Relaxed structures: R-3m MgB9N(0001) on P63/mmc MoSe2(0001)

1 cell of MgB9N(0001) on 3 of MoSe2(0001), with [11-20] along [1-100]; the film is strained by +4.7% and +4.7% in the plane and −2.3% along its normal. The learned potential PET-MAD placed the film on the substrate, for up to three pairs of terminations. DFT then relaxed up to 6 Å on each side of the interface, with the rest of the substrate held and the rest of the film rigid, and the same atoms of each slab alone.

The interface (54 B, 6 Mg, 12 Mo, 6 N and 24 Se atoms), relaxed in r2SCAN+rVV10:
102
Lattice="0 5.733 0 -4.9649 -2.8665 0 0 0 57.6" pbc="T T F"
Se -4.96 0.955 7.1
Se -1.65 0.955 7.1
Se -3.305 3.822 7.1
Mo -4.962 -0.956 8.755
Mo -3.307 1.91 8.755
Mo -1.652 4.777 8.755
Se -4.963 0.954 10.404
Se -1.653 0.954 10.404
Se -3.308 3.821 10.404
Se -1.655 -0.956 13.688
Se -3.31 1.911 13.688
Se 0 1.911 13.688
Mo -3.31 -1.911 15.348
Mo -1.655 0.955 15.348
Mo 0 3.822 15.348
Se -1.655 -0.956 17.007
Se -3.31 1.911 17.007
Se 0 1.911 17.007
Se -3.31 -1.911 20.251
Se -1.655 0.955 20.251
Se 0 3.822 20.251
Mo -1.655 -0.956 21.911
Mo -3.31 1.911 21.911
Mo 0 1.911 21.911
Se -3.31 -1.911 23.57
Se -1.655 0.955 23.57
Se 0 3.822 23.57
Se -1.664 -0.928 26.793
Se -3.319 1.937 26.772
Se -0.015 1.929 26.767
Mo -3.343 -1.894 28.431
Mo -4.953 0.952 28.426
Mo -1.669 1.013 28.444
Se -1.65 -0.922 30.043
Se -3.327 1.937 30.105
Se -0.021 1.944 30.161
B -2.948 1.892 32.292
Mg -2.934 -0.98 32.407
B -1.538 1.052 32.626
B -1.534 2.728 32.603
B -0.762 -0.058 33.609
B -4.153 1.889 33.554
B -0.759 3.83 33.608
N -3.527 -0.98 34.39
B -4.306 -2.326 34.643
B -4.307 0.368 34.641
B -1.976 -0.981 34.703
B -1.085 0.546 35.298
B -3.433 1.886 35.265
B -1.086 3.229 35.298
N -1.873 1.887 35.611
B -4.646 0.972 36.313
B -4.642 2.8 36.313
B -1.259 4.756 36.33
B -4.026 -1.869 37.515
B -2.497 -0.97 37.514
B -4.04 -0.098 37.514
Mg -1.872 1.882 37.715
Mg -0.218 4.749 38.734
B -4.543 -0.984 38.935
B -3.014 -0.09 38.936
B -3.004 3.868 38.934
B -2.395 0.972 40.129
B -0.809 1.883 40.128
B -2.391 2.803 40.127
N -0.21 4.752 40.833
B -0.99 0.364 41.155
B -3.621 1.891 41.154
B -0.985 3.403 41.155
B -2.748 0.368 41.799
B -0.11 1.882 41.798
B -2.74 3.409 41.799
N -3.521 -0.979 42.122
B -1.34 0.97 42.825
B -2.922 1.892 42.826
B -1.334 2.801 42.826
B -0.73 -0.098 44.018
B -4.152 1.897 44.017
B -0.716 3.864 44.019
Mg -3.527 -0.984 44.219
Mg -1.873 1.882 45.237
B -4.659 1.002 45.438
B -4.668 2.777 45.44
B -1.233 4.749 45.438
B -4.046 -1.895 46.634
B -2.47 -0.981 46.617
B -4.044 -0.063 46.633
N -1.855 1.886 47.34
B -2.638 0.545 47.676
B -0.298 1.888 47.688
B -2.637 3.226 47.676
B -1.759 -0.98 48.246
B -4.391 -2.501 48.311
B -4.391 0.539 48.311
N -0.21 4.753 48.554
B -4.542 -0.98 49.386
B -2.993 -0.073 49.378
B -2.992 3.85 49.379
B -2.287 1.081 50.425
B -2.283 2.697 50.423
B -0.879 1.888 50.471
Mg -0.881 4.755 50.503

The strained slab of R-3m MgB9N(0001) alone (54 B, 6 Mg and 6 N atoms), relaxed in r2SCAN+rVV10:
66
Lattice="0 5.733 0 -4.9649 -2.8665 0 0 0 32" pbc="T T F"
Mg -3.803 -0.483 6.914
B -1.363 1.021 6.929
B -2.78 1.756 7.11
B -1.292 2.616 7.112
B -0.737 -0.059 8.11
B -4.119 1.924 8.116
B -0.763 3.861 8.115
N -3.531 -0.955 8.917
B -4.299 -2.306 9.176
B -1.976 -0.966 9.174
B -4.302 0.381 9.219
B -1.087 0.547 9.806
B -3.425 1.915 9.818
B -1.107 3.252 9.816
N -1.871 1.899 10.132
B -4.655 2.818 10.842
B -1.273 4.775 10.841
B -4.662 0.997 10.854
B -4.033 -1.853 12.039
B -2.504 -0.953 12.037
B -4.047 -0.082 12.038
Mg -1.879 1.899 12.239
Mg -0.225 4.765 13.257
B -4.55 -0.968 13.458
B -3.021 -0.074 13.46
B -3.011 3.885 13.458
B -2.402 0.988 14.652
B -0.816 1.9 14.651
B -2.398 2.82 14.651
N -0.217 4.768 15.356
B -0.997 0.38 15.678
B -3.628 1.907 15.678
B -0.992 3.42 15.679
B -2.755 0.385 16.323
B -0.117 1.899 16.322
B -2.747 3.425 16.323
N -3.528 -0.963 16.645
B -1.347 0.986 17.349
B -2.929 1.909 17.349
B -1.341 2.817 17.349
B -0.737 -0.082 18.542
B -4.159 1.913 18.541
B -0.723 3.88 18.542
Mg -3.534 -0.968 18.743
Mg -1.88 1.899 19.761
B -4.666 1.018 19.961
B -4.676 2.793 19.963
B -1.24 4.765 19.962
B -2.477 -0.965 21.14
B -4.053 -1.879 21.158
B -4.051 -0.046 21.157
N -1.862 1.902 21.863
B -2.645 0.561 22.2
B -0.305 1.904 22.212
B -2.644 3.242 22.2
B -4.397 -2.484 22.834
B -1.766 -0.963 22.769
B -4.398 0.556 22.835
N -0.217 4.769 23.078
B -4.549 -0.964 23.91
B -3 -0.056 23.902
B -2.999 3.866 23.902
B -2.294 1.097 24.949
B -2.29 2.713 24.947
B -0.886 1.904 24.994
Mg -0.888 4.771 25.027
